Relaxed structures: CsLiMnTe2

One point defect at a time was put into CsLiMnTe2: Mn vacancy; Li interstitial; Mn interstitial. The perfect cell has 45 atoms. Its lattice was held, and the atoms relaxed.

A neutral Mn vacancy in CsLiMnTe2 (I-4m2), 45-atom cell, spin-polarized, not the ground state, relaxed in r2SCAN:
{"group": "I-4m2", "cell": {"a": 13.801, "c": 15.651}, "sites": [["Cs", "2a", 0, 0, 0], ["Cs", "8g", 0.1668, 0.1668, 0.5], ["Cs", "8i", 0, 0.3377, 0.9935], ["Li", "2c", 0, 0.5, 0.25], ["Li", "8h", 0.1595, 0.3405, 0.75], ["Li", "8i", 0, 0.1667, 0.2498], ["Mn", "8h", 0.1676, 0.3324, 0.25], ["Mn", "8i", 0, 0.1669, 0.7472], ["Te", "4e", 0, 0, 0.3491], ["Te", "8i", 0, 0.3212, 0.6461], ["Te", "8i", 0, 0.3335, 0.3488], ["Te", "16j", 0.166, 0.1666, 0.8487]]}

A neutral Mn vacancy in CsLiMnTe2 (I-4m2), 45-atom cell, spin-polarized, not the ground state, relaxed in PBEsol:
{"group": "I-4m2", "cell": {"a": 13.523, "c": 15.241}, "sites": [["Cs", "2a", 0, 0, 0], ["Cs", "8g", 0.1664, 0.1664, 0.5], ["Cs", "8i", 0, 0.3377, 0.9933], ["Li", "2c", 0, 0.5, 0.25], ["Li", "8h", 0.1591, 0.3409, 0.75], ["Li", "8i", 0, 0.1664, 0.2499], ["Mn", "8h", 0.1676, 0.3324, 0.25], ["Mn", "8i", 0, 0.1668, 0.7468], ["Te", "4e", 0, 0, 0.351], ["Te", "8i", 0, 0.3201, 0.6435], ["Te", "8i", 0, 0.3335, 0.3503], ["Te", "16j", 0.166, 0.1672, 0.8498]]}

A neutral Li interstitial in CsLiMnTe2 (I-4m2), 45-atom cell, spin-polarized, not the ground state, relaxed in r2SCAN:
{"group": "Imm2", "cell": {"a": 13.801, "b": 13.801, "c": 15.651}, "sites": [["Cs", "2a", 0, 0, 0.9653], ["Cs", "4c", 0.169, 0.5, 0.5003], ["Cs", "4d", 0, 0.3307, 0.0002], ["Cs", "8e", 0.1688, 0.1691, 0.5025], ["Li", "2a", 0, 0, 0.1699], ["Li", "2b", 0, 0.5, 0.7496], ["Li", "4c", 0.1723, 0, 0.2625], ["Li", "4d", 0, 0.169, 0.7465], ["Li", "8e", 0.163, 0.3323, 0.2476], ["Mn", "2b", 0, 0.5, 0.2504], ["Mn", "4c", 0.1689, 0, 0.7463], ["Mn", "4d", 0, 0.1729, 0.2617], ["Mn", "8e", 0.1678, 0.3372, 0.748], ["Te", "2a", 0, 0, 0.3559], ["Te", "2a", 0, 0, 0.649], ["Te", "4c", 0.1627, 0.5, 0.8533], ["Te", "4c", 0.1644, 0.5, 0.1479], ["Te", "4d", 0, 0.3355, 0.6484], ["Te", "4d", 0, 0.3379, 0.355], ["Te", "8e", 0.1591, 0.1587, 0.1527], ["Te", "8e", 0.169, 0.1686, 0.8452]]}

A neutral Li interstitial in CsLiMnTe2 (I-4m2), 45-atom cell, spin-polarized, not the ground state, relaxed in PBEsol:
{"group": "Imm2", "cell": {"a": 13.523, "b": 13.523, "c": 15.241}, "sites": [["Cs", "2a", 0, 0, 0.9637], ["Cs", "4c", 0.1698, 0.5, 0.5003], ["Cs", "4d", 0, 0.3301, 0.0001], ["Cs", "8e", 0.1692, 0.1693, 0.503], ["Li", "2a", 0, 0, 0.1688], ["Li", "2b", 0, 0.5, 0.7493], ["Li", "4c", 0.1725, 0, 0.2635], ["Li", "4d", 0, 0.169, 0.7464], ["Li", "8e", 0.1623, 0.3324, 0.2475], ["Mn", "2b", 0, 0.5, 0.2501], ["Mn", "4c", 0.1691, 0, 0.7462], ["Mn", "4d", 0, 0.1728, 0.2624], ["Mn", "8e", 0.1676, 0.3378, 0.7479], ["Te", "2a", 0, 0, 0.3583], ["Te", "2a", 0, 0, 0.6471], ["Te", "4c", 0.162, 0.5, 0.8556], ["Te", "4c", 0.1643, 0.5, 0.1458], ["Te", "4d", 0, 0.3357, 0.6463], ["Te", "4d", 0, 0.3383, 0.3571], ["Te", "8e", 0.1586, 0.1583, 0.1512], ["Te", "8e", 0.1694, 0.169, 0.8465]]}

A neutral Mn interstitial in CsLiMnTe2 (I-4m2), 45-atom cell, spin-polarized, not the ground state, relaxed in r2SCAN:
46
Lattice="-6.9004 6.9004 7.8253 -6.9004 -6.9004 7.8253 6.9004 -6.9004 7.8253" pbc="T T T"
Mn 0.058 -2.291 3.882
Mn -2.527 0.011 3.873
Te -0.097 0.011 5.434
Te -4.465 -4.6 5.547
Te 0.089 -4.575 5.481
Te -4.568 0.011 5.729
Cs -6.765 -6.889 7.849
Cs -2.174 -6.889 7.852
Cs -6.813 -2.326 7.899
Cs -2.192 -2.323 7.9
Cs -6.813 2.348 7.899
Te -4.494 -4.611 10.197
Te -4.493 0.011 10.22
Te 0.152 -9.06 10.31
Te 0.152 -4.719 10.31
Li 1.866 -6.889 10.547
Mn -6.843 -4.587 11.708
Li -9.117 -2.3 11.739
Li -4.5 -2.312 11.749
Mn -2.168 0.011 11.738
Li -9.117 2.322 11.739
Li -4.5 2.333 11.749
Mn -2.231 -9.136 11.787
Li -4.615 -6.889 11.773
Mn -2.231 -4.643 11.787
Li 0.176 -2.327 11.776
Mn -6.82 0.011 11.752
Mn 2.513 -9.152 11.901
Mn 2.513 -4.627 11.901
Li -0.078 -6.889 12.171
Te -2.163 -11.466 13.29
Te -6.811 -2.303 13.306
Te -2.163 -2.313 13.29
Te -2.389 -6.889 13.446
Te -11.365 -2.278 13.372
Cs -4.404 0.011 15.268
Cs -4.569 -9.223 15.712
Cs -9.093 -4.556 15.725
Cs -4.569 -4.556 15.712
Te -2.211 -11.498 17.977
Te -6.763 -6.889 18.036
Te -2.21 -6.889 18.011
Te -11.395 -2.267 18.022
Te -2.211 -2.281 17.977
Mn -4.468 -6.889 19.639
Li -6.725 -4.551 19.601

A neutral Mn interstitial in CsLiMnTe2 (I-4m2), 45-atom cell, spin-polarized, not the ground state, relaxed in PBEsol:
46
Lattice="-6.7617 6.7617 7.6203 -6.7617 -6.7617 7.6203 6.7617 -6.7617 7.6203" pbc="T T T"
Mn 0.015 -2.159 3.797
Mn -2.189 0.011 4.002
Te 0.035 -4.456 5.314
Te -4.406 -4.545 5.468
Te -4.416 0.011 5.569
Cs -6.693 -6.751 7.659
Cs -2.128 -6.751 7.655
Cs -6.699 -2.292 7.714
Cs -2.143 -2.299 7.724
Cs -6.699 2.313 7.714
Te 4.493 -4.602 9.913
Te -4.432 -4.544 9.903
Te -4.429 0.011 9.919
Te 0.195 -4.631 9.994
Li 2.196 -6.751 10.213
Mn -2.174 -8.936 11.441
Mn -6.747 -4.581 11.417
Mn -2.174 -4.566 11.441
Li -8.984 -2.269 11.406
Li -4.44 -2.288 11.421
Li 0.16 -2.272 11.446
Mn -6.723 0.011 11.428
Mn -2.141 0.011 11.417
Li -8.984 2.29 11.406
Li -4.44 2.31 11.421
Li -4.477 -6.751 11.485
Mn 2.4 -9.036 11.662
Mn 2.4 -4.466 11.662
Li 0 -6.751 11.751
Te -2.133 -11.222 12.939
Te -6.727 -2.285 12.935
Te -2.133 -2.28 12.939
Te -6.698 -6.751 13.093
Te -2.268 -6.751 13.1
Te -11.168 -2.195 13.088
Cs -4.426 0.011 14.718
Cs -4.458 -9.058 15.279
Cs -8.905 -4.442 15.344
Cs -4.458 -4.444 15.279
Te -6.642 -6.751 17.521
Te -2.205 -6.751 17.492
Te -11.194 -2.196 17.523
Te -2.269 -2.138 17.533
Te -6.566 -2.109 17.614
Mn -4.408 -6.751 19.108
Li -6.601 -4.468 19.066
